Relaxed structures: Pnma TiSi(110) on Fd-3m C(100)

1 cell of TiSi(110) on 6 of C(100), with [001] along [011]; the film is strained by +1.4% and +0.9% in the plane and −0.3% along its normal. The learned potential PET-MAD placed the film on the substrate, for up to three pairs of terminations. DFT then relaxed up to 6 Å on each side of the interface, with the rest of the substrate held and the rest of the film rigid, and the same atoms of each slab alone.

The interface (96 C, 12 H, 16 Si and 16 Ti atoms), relaxed in r2SCAN+rVV10:
140
Lattice="5.0329 0 0 0 7.5494 0 0 0 40.96" pbc="T T F"
H 2.271 1.26 6.728
H 4.787 1.26 6.728
H 2.271 3.776 6.728
H 4.787 3.776 6.728
H 2.271 6.293 6.728
H 4.787 6.293 6.728
H 1.155 1.255 7.493
H 3.671 1.255 7.493
H 1.155 3.772 7.493
H 3.671 3.772 7.493
H 1.155 6.288 7.493
H 3.671 6.288 7.493
C 0.148 1.259 7.745
C 2.665 1.259 7.745
C 0.148 3.775 7.745
C 2.665 3.775 7.745
C 0.148 6.292 7.745
C 2.665 6.292 7.745
C 2.511 0.001 8.58
C 5.028 0.001 8.58
C 2.511 2.517 8.58
C 5.028 2.517 8.58
C 2.511 5.034 8.58
C 5.028 5.034 8.58
C 1.256 0 9.479
C 3.773 0 9.479
C 1.256 2.517 9.479
C 3.773 2.517 9.479
C 1.256 5.033 9.479
C 3.773 5.033 9.479
C 1.259 1.258 10.362
C 3.775 1.258 10.362
C 1.259 3.775 10.362
C 3.775 3.775 10.362
C 1.259 6.291 10.362
C 3.775 6.291 10.362
C 0 1.258 11.25
C 2.516 1.258 11.25
C 0 3.774 11.25
C 2.516 3.774 11.25
C 0 6.291 11.25
C 2.516 6.291 11.25
C 0 0 12.136
C 2.517 0 12.136
C 0 2.517 12.136
C 2.517 2.517 12.136
C 0 5.033 12.136
C 2.517 5.033 12.136
C 1.258 0 13.025
C 3.775 0 13.025
C 1.258 2.517 13.025
C 3.775 2.517 13.025
C 1.258 5.033 13.025
C 3.775 5.033 13.025
C 1.258 1.258 13.915
C 3.775 1.258 13.915
C 1.258 3.775 13.915
C 3.775 3.775 13.915
C 1.258 6.291 13.915
C 3.775 6.291 13.915
C 0 1.258 14.805
C 2.517 1.258 14.805
C 0 3.775 14.805
C 2.517 3.775 14.805
C 0 6.291 14.805
C 2.517 6.291 14.805
C 0 0 15.695
C 2.517 0 15.695
C 0 2.517 15.695
C 2.517 2.517 15.695
C 0 5.033 15.695
C 2.517 5.033 15.695
C 1.258 0 16.584
C 3.775 0 16.584
C 1.258 2.517 16.584
C 3.775 2.517 16.584
C 1.258 5.033 16.584
C 3.775 5.033 16.584
C 1.263 1.263 17.471
C 3.766 1.261 17.469
C 1.267 3.773 17.478
C 3.77 3.773 17.479
C 1.267 6.288 17.471
C 3.765 6.288 17.471
C 5.029 1.254 18.325
C 0.003 3.78 18.337
C 0 6.288 18.323
C 2.515 1.273 18.394
C 2.52 3.764 18.41
C 2.516 6.289 18.404
C 5.023 2.512 19.18
C 0.008 5.057 19.201
C 5.027 7.529 19.179
C 2.509 0.036 19.282
C 2.529 5 19.317
C 2.515 2.515 19.356
C 1.198 0.001 20.138
C 3.808 0.004 20.125
C 1.167 2.517 20.167
C 3.855 2.527 20.186
C 1.218 5.026 20.171
C 3.857 5.033 20.186
C 0.79 1.231 20.995
C 4.167 1.245 20.969
C 0.821 3.779 20.966
C 4.242 3.778 21.032
C 1.194 6.293 20.974
C 3.894 6.314 20.966
Si 2.612 6.26 22.318
Ti 0.133 7.235 22.512
Ti 0.968 2.641 22.705
Si 3.437 1.621 22.91
Si 1.118 4.952 23.572
Ti 3.598 4.159 23.756
Ti 2.332 7.143 24.561
Si 4.744 6.308 24.862
Si 2.196 2.094 25.005
Ti 4.783 1.302 25.363
Ti 1.048 4.225 25.975
Si 3.622 3.469 26.312
Si 1.116 6.74 26.706
Ti 3.545 5.969 27.079
Ti 2.267 1.361 27.531
Si 4.7 0.601 27.941
Si 2.185 3.857 28.227
Ti 4.787 3.097 28.637
Ti 1.031 6 29.091
Si 3.647 5.236 29.507
Si 1.144 0.931 29.773
Ti 3.562 0.156 30.234
Ti 2.282 3.084 30.675
Si 4.743 2.325 31.043
Si 2.182 5.59 31.356
Ti 4.785 4.802 31.768
Ti 0.991 0.148 32.163
Si 3.543 6.932 32.822
Si 1.043 2.536 33.088
Ti 3.52 1.93 33.162
Ti 2.274 4.676 33.666
Si 4.764 4.07 34.277

The strained slab of Pnma TiSi(110) alone (16 Si and 16 Ti atoms), relaxed in r2SCAN+rVV10:
32
Lattice="5.0329 0 0 0 7.5494 0 0 0 25.6" pbc="T T F"
Si 2.154 0.331 6.586
Ti 4.723 7.251 7.189
Ti 0.919 2.454 7.689
Si 3.489 1.857 7.751
Si 0.971 4.997 8.044
Ti 3.452 4.229 8.69
Ti 2.2 7.135 9.078
Si 4.627 6.347 9.504
Si 2.154 2.075 9.811
Ti 4.726 1.314 10.176
Ti 0.962 4.245 10.64
Si 3.567 3.467 11.105
Si 1.04 6.74 11.353
Ti 3.469 5.969 11.769
Ti 2.183 1.344 12.248
Si 4.615 0.584 12.658
Si 2.1 3.84 12.944
Ti 4.702 3.08 13.354
Ti 0.946 5.983 13.807
Si 3.562 5.219 14.224
Si 1.059 0.914 14.49
Ti 3.477 0.139 14.951
Ti 2.197 3.067 15.392
Si 4.658 2.308 15.76
Si 2.097 5.573 16.073
Ti 4.7 4.785 16.485
Ti 0.906 0.131 16.88
Si 3.458 6.915 17.538
Si 0.958 2.519 17.805
Ti 3.435 1.913 17.879
Ti 2.189 4.659 18.383
Si 4.679 4.053 18.994

The strained slab of Pnma TiSi(110) alone (16 Si and 16 Ti atoms), relaxed in r2SCAN+rVV10:
32
Lattice="5.0329 0 0 0 7.5494 0 0 0 25.6" pbc="T T F"
Ti 2.701 6.931 7.012
Si 0.178 6.103 7.055
Si 2.905 1.839 7.315
Ti 0.27 1.032 7.941
Ti 4.057 4.007 8.356
Si 1.476 3.264 8.541
Si 3.993 6.468 9.057
Ti 1.54 5.72 9.382
Ti 2.807 1.08 9.887
Si 0.38 0.315 10.338
Si 2.854 3.562 10.557
Ti 0.27 2.81 10.97
Ti 4.036 5.713 11.468
Si 1.434 4.959 11.85
Si 3.952 0.668 12.17
Ti 1.519 7.444 12.564
Ti 2.805 2.831 13.038
Si 0.375 2.071 13.448
Si 2.887 5.306 13.723
Ti 0.28 4.556 14.11
Ti 4.039 7.445 14.623
Si 1.462 6.694 15.021
Si 3.924 2.381 15.253
Ti 1.516 1.606 15.707
Ti 2.788 4.526 16.164
Si 0.337 3.775 16.525
Si 2.856 6.959 17.043
Ti 0.285 6.237 17.211
Ti 4.056 1.635 17.63
Si 1.441 0.841 18.271
Si 4.138 4.14 18.514
Ti 1.621 3.316 18.566
